Relaxed structures: I41/amd In2S3(001) on P-3m1 AgScSe2(10-14)

2 cells of In2S3(001) on 2 of AgScSe2(10-14), with [010] along [1-210]; the film is strained by +1.7% and −2.0% in the plane and +0.1% along its normal. The learned potential PET-MAD placed the film on the substrate, for up to three pairs of terminations. DFT then relaxed up to 6 Å on each side of the interface, with the rest of the substrate held and the rest of the film rigid, and the same atoms of each slab alone.

The interface (30 Ag, 48 In, 72 S, 30 Sc and 60 Se atoms), relaxed in r2SCAN+rVV10:
240
Lattice="7.7702 0 0 0 14.9856 0 0 0 60.48" pbc="T T F"
Se 1.944 11.603 7.161
Se 5.829 11.603 7.161
Sc 0.001 10.142 8.191
Sc 3.885 10.142 8.191
Ag 0.006 2.417 8.264
Ag 3.891 2.417 8.264
Se 0 14.815 8.512
Se 3.885 14.815 8.512
Se 1.941 8.29 8.763
Se 5.826 8.29 8.763
Sc 1.942 13.129 9.296
Sc 5.827 13.129 9.296
Ag 1.939 5.838 9.63
Ag 5.824 5.838 9.63
Se 1.945 3.062 9.948
Se 5.83 3.062 9.948
Se 0.002 11.535 10.412
Se 3.887 11.535 10.412
Sc 3.882 1.131 10.913
Sc 7.767 1.131 10.913
Ag 3.879 8.644 10.852
Ag 7.764 8.644 10.852
Se 3.884 5.879 11.602
Se 7.769 5.879 11.602
Se 1.942 14.543 11.768
Se 5.827 14.543 11.768
Ag 1.943 11.706 12.432
Ag 5.828 11.706 12.432
Sc 1.941 4.234 12.459
Sc 5.826 4.234 12.459
Se 1.942 8.931 12.996
Se 5.828 8.931 12.996
Se 0 2.542 13.292
Se 3.885 2.542 13.292
Sc 0 7.247 13.884
Sc 3.885 7.247 13.884
Ag 0 14.74 13.884
Ag 3.885 14.74 13.884
Se 0 11.952 14.476
Se 3.885 11.952 14.476
Se 1.942 5.564 14.771
Se 5.828 5.564 14.771
Ag 1.942 2.776 15.363
Ag 5.828 2.776 15.363
Sc 1.942 10.269 15.363
Sc 5.828 10.269 15.363
Se 1.942 14.974 15.956
Se 5.828 14.974 15.956
Se 0 8.585 16.251
Se 3.885 8.585 16.251
Ag 0 5.798 16.843
Ag 3.885 5.798 16.843
Sc 0 13.291 16.843
Sc 3.885 13.291 16.843
Se 0 3.01 17.435
Se 3.885 3.01 17.435
Se 1.942 11.607 17.731
Se 5.828 11.607 17.731
Sc 1.942 1.327 18.323
Sc 5.828 1.327 18.323
Ag 1.942 8.819 18.323
Ag 5.828 8.819 18.323
Se 1.942 6.032 18.915
Se 5.828 6.032 18.915
Se 0 14.629 19.211
Se 3.885 14.629 19.211
Sc 0 4.348 19.803
Sc 3.885 4.348 19.803
Ag 0 11.841 19.803
Ag 3.885 11.841 19.803
Se 0 9.054 20.395
Se 3.885 9.054 20.395
Se 1.942 2.665 20.691
Se 5.828 2.665 20.691
Sc 1.942 7.37 21.283
Sc 5.828 7.37 21.283
Ag 1.942 14.863 21.283
Ag 5.828 14.863 21.283
Se 1.942 12.075 21.875
Se 5.828 12.075 21.875
Se 0 5.687 22.17
Se 3.885 5.687 22.17
Ag 0 2.899 22.762
Ag 3.885 2.899 22.762
Sc 0 10.392 22.762
Sc 3.885 10.392 22.762
Se 0 0.111 23.355
Se 3.885 0.111 23.355
Se 1.942 8.708 23.65
Se 5.828 8.708 23.65
Ag 5.827 5.904 24.214
Ag 1.942 5.961 24.202
Sc 1.942 13.412 24.235
Sc 5.828 13.399 24.216
Se 1.942 3.04 24.727
Se 5.827 3.071 24.802
Se 0.006 11.732 25.113
Se 3.879 11.732 25.113
Sc 0 1.47 25.75
Sc 3.885 1.471 25.75
Ag 4.064 9.015 25.807
Ag 7.577 9.016 25.809
Se -0.001 6.274 26.173
Se 3.884 6.274 26.173
Se 1.943 14.649 26.742
Se 5.828 14.651 26.723
Sc 1.942 4.445 26.98
Sc 5.827 4.553 27.138
Ag 1.941 11.89 27.161
Ag 5.826 11.988 27.2
Se 0.013 2.916 27.979
Se 3.871 2.916 27.979
Se 5.825 9.492 27.958
Se 1.941 9.587 28.369
Ag 3.974 0.267 28.609
Ag 7.686 0.266 28.608
Sc 3.987 7.624 28.583
Sc 7.666 7.625 28.583
Se 1.941 5.999 29.04
Se 5.827 5.945 29.354
S 0.206 0.343 31.068
S 3.675 0.343 31.067
In 1.941 9.926 31.1
S 0.187 7.948 31.221
S 3.694 7.947 31.221
S 0.117 11.686 31.451
S 3.764 11.687 31.451
In 1.94 2.307 31.577
S 0.108 4.045 31.598
S 3.772 4.045 31.598
In 1.94 5.899 31.623
In 1.94 13.438 31.631
In 5.826 7.839 32.449
In 5.825 0.315 32.455
S 1.941 9.776 33.953
In 3.904 11.517 34.044
In 7.747 11.516 34.044
S 5.825 2.189 34.097
S 1.941 2.253 34.137
In 3.931 4.072 34.095
In 7.719 4.071 34.095
S 5.826 5.932 34.082
S 5.825 9.739 34.086
S 5.826 13.39 34.052
S 1.94 5.893 34.166
S 1.94 13.354 34.152
In 1.94 0.325 35.637
In 1.94 7.933 35.577
S 3.964 4.078 36.624
S 7.687 4.077 36.623
S 3.964 11.571 36.624
S 7.687 11.57 36.623
In 5.824 2.349 36.764
In 5.826 5.806 36.756
In 5.824 9.842 36.764
In 5.826 13.299 36.756
S 4.046 0.33 36.903
S 7.605 0.33 36.903
S 4.046 7.823 36.903
S 7.605 7.823 36.903
S 5.826 2.029 39.385
S 5.824 6.125 39.382
S 5.826 9.522 39.385
S 5.824 13.617 39.382
In 0.155 0.33 39.523
In 3.724 0.328 39.523
In 0.155 7.823 39.523
In 3.724 7.821 39.523
S 1.942 2.158 39.662
S 1.938 5.994 39.661
S 1.942 9.651 39.662
S 1.938 13.487 39.661
In 5.825 4.078 40.76
In 5.825 11.571 40.76
S 0.04 0.329 42.167
S 3.84 0.33 42.167
In 1.939 2.201 42.208
S 0.042 4.077 42.247
S 3.838 4.076 42.247
In 1.941 5.952 42.208
S 0.04 7.822 42.167
S 3.84 7.823 42.167
In 1.939 9.694 42.208
S 0.042 11.57 42.247
S 3.838 11.569 42.247
In 1.941 13.444 42.208
In 5.825 0.329 43.657
In 5.825 7.822 43.657
S 1.938 2.245 44.755
S 1.942 5.906 44.754
S 1.938 9.738 44.755
S 1.942 13.399 44.754
In 0.157 4.077 44.891
In 3.722 4.074 44.891
In 0.157 11.57 44.891
In 3.722 11.567 44.891
S 5.824 2.38 45.029
S 5.826 5.771 45.029
S 5.824 9.873 45.029
S 5.826 13.264 45.029
S 4.044 4.073 47.511
S 7.605 4.074 47.511
S 4.044 11.566 47.511
S 7.605 11.567 47.511
In 5.827 2.056 47.651
In 5.823 6.09 47.652
In 5.827 9.549 47.651
In 5.823 13.583 47.652
S 3.964 0.328 47.787
S 7.686 0.325 47.788
S 3.964 7.821 47.787
S 7.686 7.818 47.788
In 1.94 4.076 48.835
In 1.94 11.568 48.835
S 1.94 2.084 50.237
S 1.94 6.065 50.241
S 1.94 9.577 50.237
S 1.94 13.558 50.241
In 3.97 0.329 50.355
In 7.68 0.326 50.355
S 5.827 2.192 50.35
S 5.822 5.955 50.353
In 3.97 7.822 50.355
In 7.68 7.819 50.355
S 5.827 9.685 50.35
S 5.822 13.448 50.353
In 5.823 4.074 52.038
In 5.823 11.566 52.038
In 1.936 2.205 52.766
In 1.937 5.945 52.769
In 1.936 9.698 52.766
In 1.937 13.438 52.769
S 0.163 0.328 52.897
S 3.71 0.327 52.896
S 0.163 7.821 52.897
S 3.71 7.819 52.896
S 0.21 4.075 53.341
S 3.668 4.075 53.339
S 0.21 11.568 53.341
S 3.668 11.568 53.339

The strained slab of I41/amd In2S3(001) alone (48 In and 72 S atoms), relaxed in r2SCAN+rVV10:
120
Lattice="7.7702 0 0 0 14.9856 0 0 0 35.84" pbc="T T F"
S 0.207 0.328 6.79
S 3.669 0.324 6.79
S 0.208 7.821 6.789
S 3.669 7.818 6.791
S 0.168 4.073 7.234
S 3.706 4.073 7.234
S 0.165 11.567 7.234
S 3.704 11.566 7.234
In 1.938 2.192 7.369
In 1.936 5.955 7.371
In 1.936 9.685 7.37
In 1.935 13.447 7.371
In 5.822 0.328 8.098
In 5.822 7.819 8.097
S 5.823 2.21 9.778
In 3.962 4.072 9.772
In 7.688 4.07 9.772
S 5.825 5.933 9.776
S 5.823 9.702 9.778
In 3.961 11.565 9.772
In 7.687 11.563 9.772
S 5.825 13.427 9.776
S 1.939 2.305 9.899
S 1.94 5.839 9.901
S 1.937 9.798 9.898
S 1.939 13.333 9.9
In 1.938 0.327 11.34
In 1.938 7.82 11.34
S 3.962 4.075 12.334
S 7.685 4.074 12.333
S 3.962 11.568 12.334
S 7.685 11.567 12.333
In 5.822 2.346 12.474
In 5.825 5.804 12.466
In 5.822 9.839 12.474
In 5.825 13.296 12.466
S 4.044 0.327 12.613
S 7.603 0.327 12.613
S 4.044 7.82 12.613
S 7.603 7.82 12.613
S 5.824 2.026 15.094
S 5.822 6.122 15.092
S 5.824 9.519 15.094
S 5.822 13.615 15.092
In 0.153 0.327 15.232
In 3.722 0.326 15.232
In 0.153 7.82 15.232
In 3.722 7.819 15.232
S 1.94 2.155 15.372
S 1.937 5.991 15.371
S 1.94 9.648 15.372
S 1.937 13.484 15.371
In 5.823 4.075 16.47
In 5.823 11.568 16.47
S 0.038 0.327 17.877
S 3.838 0.327 17.876
In 1.937 2.198 17.918
In 1.939 5.949 17.918
S 0.038 7.82 17.877
S 3.838 7.82 17.876
In 1.937 9.691 17.918
In 1.939 13.442 17.918
S 0.04 4.074 17.957
S 3.836 4.073 17.957
S 0.04 11.567 17.957
S 3.836 11.566 17.957
In 5.823 0.326 19.367
In 5.823 7.819 19.367
S 1.936 2.243 20.465
S 1.94 5.904 20.464
S 1.936 9.736 20.465
S 1.94 13.396 20.464
In 0.155 4.074 20.601
In 3.721 4.072 20.601
In 0.155 11.567 20.601
In 3.721 11.565 20.601
S 5.822 2.377 20.738
S 5.824 5.768 20.738
S 5.822 9.87 20.738
S 5.824 13.261 20.738
S 4.042 4.071 23.22
S 7.603 4.071 23.22
S 4.042 11.563 23.22
S 7.603 11.564 23.22
In 5.825 2.053 23.361
In 5.821 6.088 23.362
In 5.825 9.546 23.361
In 5.821 13.58 23.362
S 3.962 0.325 23.497
S 7.684 0.322 23.498
S 3.962 7.818 23.497
S 7.684 7.815 23.498
In 1.938 4.073 24.545
In 1.938 11.566 24.545
S 1.938 2.081 25.947
S 1.938 9.574 25.947
S 1.938 6.062 25.951
S 1.938 13.555 25.951
In 3.968 0.327 26.064
In 7.678 0.323 26.065
S 5.825 2.19 26.06
S 5.82 5.952 26.062
In 3.968 7.82 26.064
In 7.678 7.816 26.065
S 5.825 9.683 26.06
S 5.82 13.445 26.062
In 5.821 4.071 27.747
In 5.821 11.564 27.747
In 1.935 2.202 28.476
In 1.935 5.942 28.479
In 1.935 9.695 28.476
In 1.935 13.435 28.479
S 0.161 0.326 28.607
S 3.708 0.324 28.606
S 0.161 7.819 28.607
S 3.708 7.817 28.606
S 3.667 4.072 29.049
S 3.667 11.565 29.049
S 0.208 4.072 29.051
S 0.208 11.565 29.051
